Relaxed surfaces of Zr3NbC4 (R-3m)

Miller indices refer to the conventional cell with roughly a = 3.3 Å, c = 32.0 Å. A slab's termination, or an adsorbate's site, needn't be the most stable one. Unless it was free, the lattice is the bulk crystal's, which may come from another functional.

A (01-18) slab (20 C, 5 Nb and 15 Zr atoms), relaxed in PBEsol:
40
Lattice="3.2587 0 0 0 13.0448 0 0 0 24.3203" pbc="T T F"
C 0 3.323 7.525
C 0 13.036 7.494
Zr 1.629 1.662 7.582
C 0 6.616 7.636
C 0 9.681 7.562
Zr 1.629 11.378 7.59
Zr 1.629 4.964 7.66
Nb 1.629 8.148 7.786
Zr 0 0.027 9.841
C 1.629 1.674 9.799
C 1.629 8.106 9.833
C 1.629 11.409 9.804
Zr 0 3.315 9.88
C 1.629 4.98 9.873
Nb 0 6.507 9.94
Zr 0 9.792 9.903
C 0 0.04 12.14
Zr 1.629 1.688 12.149
C 0 6.486 12.141
C 0 3.343 12.179
Nb 1.629 4.915 12.16
Zr 1.629 8.141 12.172
C 0 9.789 12.18
Zr 1.629 11.437 12.16
Zr 0 0.037 14.417
Nb 0 3.322 14.381
C 1.629 4.849 14.447
Zr 0 6.514 14.44
C 1.629 1.723 14.487
C 1.629 8.155 14.521
Zr 0 9.802 14.48
C 1.629 11.465 14.516
Nb 1.629 1.681 16.534
C 0 3.213 16.684
Zr 1.629 4.865 16.66
Zr 1.629 8.167 16.738
Zr 1.629 11.496 16.73
C 0 0.148 16.759
C 0 6.506 16.796
C 0 9.838 16.826
